Relaxed structures from a DFT study of Ti at the Σ11 (332)[1-10] symmetric tilt grain boundary in fcc Cu

They can include metastable forms and reference structures, such as a clean host or a free molecule. Learned potentials proposed many of the starting structures, and made any amorphous part.

A slab (Cu247Ti, net moment 0.9 μB), relaxed in r2SCAN with the first 40 atoms held:
248
Lattice="10.1135 0 0 5.0567 11.8591 0 0 0 36.2" pbc="T T F"
Cu 3.795 3.041 16.538
Cu 6.323 3.041 16.538
Cu 8.852 3.041 16.538
Cu 11.379 3.041 16.538
Cu 2.531 0.816 16.65
Cu 5.059 0.816 16.65
Cu 7.587 0.816 16.65
Cu 10.115 0.816 16.65
Cu 6.323 10.397 17.02
Cu 8.852 10.397 17.02
Cu 11.379 10.397 17.02
Cu 13.908 10.397 17.02
Cu 3.795 6.149 17.54
Cu 6.323 6.149 17.54
Cu 8.852 6.149 17.54
Cu 11.379 6.149 17.54
Cu 5.059 8.313 17.496
Cu 7.587 8.313 17.496
Cu 10.115 8.313 17.496
Cu 12.644 8.313 17.496
Cu 1.266 0.22 18.663
Cu 3.795 0.22 18.663
Cu 6.323 0.22 18.663
Cu 8.852 0.22 18.663
Cu 2.531 2.384 18.707
Cu 5.059 2.384 18.707
Cu 7.587 2.384 18.707
Cu 10.115 2.384 18.707
Cu 3.795 4.467 19.183
Cu 6.323 4.467 19.183
Cu 8.852 4.467 19.183
Cu 11.379 4.467 19.183
Cu 5.059 6.745 19.553
Cu 7.587 6.745 19.553
Cu 10.115 6.745 19.553
Cu 12.644 6.745 19.553
Cu 6.323 8.971 19.665
Cu 8.852 8.971 19.665
Cu 11.379 8.971 19.665
Cu 13.908 8.971 19.665
Cu 6.321 11.563 6.495
Cu 8.85 11.563 6.495
Cu 11.378 11.563 6.495
Cu 13.906 11.563 6.495
Cu 5.057 9.448 6.797
Cu 7.586 9.448 6.797
Cu 10.114 9.448 6.797
Cu 12.642 9.448 6.797
Cu 3.793 7.311 7.147
Cu 6.322 7.311 7.147
Cu 8.85 7.311 7.147
Cu 11.378 7.311 7.147
Cu 2.529 5.165 7.499
Cu 5.057 5.165 7.499
Cu 7.586 5.165 7.5
Cu 10.114 5.165 7.499
Cu 3.794 3.021 7.85
Cu 6.322 3.021 7.85
Cu 8.851 3.02 7.851
Cu 11.379 3.02 7.85
Cu 2.529 0.906 8.238
Cu 5.058 0.906 8.238
Cu 7.586 0.906 8.238
Cu 10.114 0.906 8.239
Cu 6.323 10.574 8.701
Cu 8.851 10.574 8.701
Cu 11.379 10.575 8.7
Cu 13.908 10.575 8.701
Cu 5.059 8.391 9.038
Cu 7.588 8.39 9.039
Cu 10.116 8.391 9.038
Cu 12.644 8.391 9.038
Cu 3.794 6.219 9.393
Cu 6.323 6.219 9.393
Cu 8.851 6.219 9.393
Cu 11.379 6.219 9.392
Cu 2.531 4.052 9.755
Cu 5.06 4.052 9.755
Cu 7.588 4.052 9.755
Cu 10.116 4.052 9.755
Cu 1.268 1.911 10.167
Cu 3.796 1.911 10.167
Cu 6.324 1.911 10.167
Cu 8.853 1.911 10.167
Cu 5.061 11.649 10.591
Cu 7.59 11.649 10.591
Cu 10.118 11.649 10.591
Cu 12.646 11.649 10.591
Cu 6.325 9.474 10.936
Cu 8.854 9.474 10.936
Cu 11.382 9.474 10.936
Cu 13.911 9.474 10.936
Cu 5.061 7.298 11.287
Cu 7.59 7.298 11.287
Cu 10.118 7.298 11.287
Cu 12.646 7.298 11.287
Cu 3.797 5.126 11.655
Cu 6.325 5.125 11.655
Cu 8.854 5.125 11.655
Cu 11.382 5.125 11.654
Cu 2.531 2.976 12.062
Cu 5.06 2.976 12.063
Cu 7.588 2.976 12.063
Cu 10.116 2.976 12.063
Cu 1.266 0.861 12.524
Cu 3.794 0.861 12.523
Cu 6.322 0.861 12.523
Cu 8.851 0.861 12.524
Cu 5.057 10.547 12.851
Cu 7.586 10.546 12.851
Cu 10.114 10.546 12.851
Cu 12.643 10.546 12.851
Cu 3.792 8.378 13.187
Cu 6.32 8.378 13.187
Cu 8.849 8.378 13.187
Cu 11.377 8.378 13.187
Cu 5.057 6.207 13.546
Cu 7.585 6.207 13.546
Cu 10.114 6.207 13.546
Cu 12.642 6.207 13.546
Cu 3.793 4.03 13.945
Cu 6.322 4.03 13.946
Cu 8.85 4.03 13.945
Cu 11.379 4.029 13.945
Cu 2.53 1.956 14.468
Cu 5.058 1.956 14.468
Cu 7.586 1.956 14.468
Cu 10.115 1.956 14.468
Cu 6.323 11.606 14.767
Cu 8.851 11.606 14.767
Cu 11.38 11.605 14.766
Cu 13.908 11.606 14.767
Cu 5.059 9.427 15.109
Cu 7.587 9.427 15.109
Cu 10.115 9.427 15.109
Cu 12.644 9.428 15.109
Cu 3.795 7.301 15.439
Cu 6.324 7.301 15.44
Cu 8.852 7.3 15.439
Cu 11.38 7.301 15.44
Cu 2.531 5.069 15.776
Cu 5.059 5.069 15.776
Cu 7.588 5.069 15.776
Cu 10.116 5.069 15.775
Cu 5.058 10.998 20.426
Cu 7.588 10.998 20.426
Cu 10.117 10.999 20.428
Cu 12.644 10.998 20.427
Cu 1.268 1.372 20.76
Cu 3.798 1.37 20.764
Cu 6.325 1.37 20.766
Cu 8.852 1.371 20.764
Cu 2.532 3.498 21.094
Cu 5.061 3.498 21.094
Cu 7.587 3.498 21.094
Cu 10.116 3.498 21.094
Cu 3.796 5.675 21.438
Cu 6.324 5.677 21.439
Cu 8.852 5.676 21.437
Cu 11.381 5.675 21.432
Cu 5.061 7.885 21.736
Cu 7.587 7.885 21.736
Cu 10.116 7.886 21.735
Cu 12.646 7.885 21.736
Cu 6.323 9.961 22.255
Cu 8.852 9.96 22.258
Cu 11.38 9.959 22.259
Cu 13.908 9.959 22.258
Cu 2.53 0.279 22.653
Cu 5.059 0.276 22.661
Cu 7.586 0.277 22.661
Cu 10.115 0.279 22.653
Cu 1.265 2.446 23.011
Cu 3.795 2.448 23.015
Cu 6.321 2.449 23.017
Cu 8.849 2.448 23.015
Cu 2.529 4.616 23.351
Cu 5.06 4.618 23.354
Cu 7.586 4.617 23.354
Cu 10.117 4.616 23.351
Cu 3.794 6.791 23.681
Cu 6.323 6.792 23.686
Cu 8.851 6.791 23.681
Cu 11.379 6.793 23.675
Cu 5.06 8.907 24.137
Cu 7.588 8.908 24.137
Cu 10.118 8.906 24.141
Cu 12.643 8.906 24.141
Cu 6.325 11.06 24.541
Cu 8.856 11.054 24.549
Cu 13.909 11.053 24.548
Cu 11.382 11.053 24.554
Cu 2.533 1.366 24.913
Cu 5.062 1.365 24.919
Cu 7.589 1.366 24.919
Cu 10.118 1.366 24.913
Cu 3.799 3.541 25.264
Cu 6.326 3.541 25.271
Cu 8.853 3.541 25.265
Cu 11.382 3.534 25.263
Cu 2.532 5.714 25.604
Cu 5.061 5.719 25.616
Cu 7.589 5.719 25.616
Cu 10.12 5.715 25.605
Cu 3.799 7.845 26.029
Cu 8.851 7.845 26.029
Cu 6.325 7.85 26.036
Cu 11.382 7.848 26.055
Cu 5.064 9.994 26.44
Cu 7.585 9.994 26.44
Cu 10.125 9.973 26.476
Cu 12.637 9.974 26.475
Cu 1.266 0.295 26.814
Cu 3.793 0.292 26.81
Cu 6.323 0.277 26.817
Cu 8.853 0.294 26.809
Cu 5.067 2.449 27.171
Cu 7.581 2.45 27.171
Cu 2.534 2.458 27.167
Cu 10.115 2.46 27.167
Cu 3.809 4.62 27.496
Cu 6.323 4.642 27.509
Cu 8.838 4.621 27.496
Cu 11.381 4.63 27.495
Cu 10.077 6.798 27.931
Cu 12.682 6.798 27.931
Cu 5.072 6.834 27.964
Cu 7.574 6.834 27.964
Cu 3.834 8.952 28.356
Cu 6.323 8.959 28.355
Cu 8.811 8.953 28.357
Ti 11.379 8.88 28.593
Cu 5.061 11.106 28.712
Cu 7.584 11.106 28.713
Cu 10.097 11.127 28.732
Cu 12.662 11.128 28.731
Cu 1.267 1.395 29.063
Cu 3.784 1.407 29.069
Cu 6.323 1.388 29.074
Cu 8.864 1.408 29.067
Cu 2.522 3.543 29.411
Cu 5.057 3.527 29.414
Cu 7.59 3.527 29.414
Cu 10.125 3.544 29.411
Cu 3.797 5.646 29.704
Cu 6.324 5.633 29.718
Cu 8.849 5.646 29.705
Cu 11.38 5.696 29.688
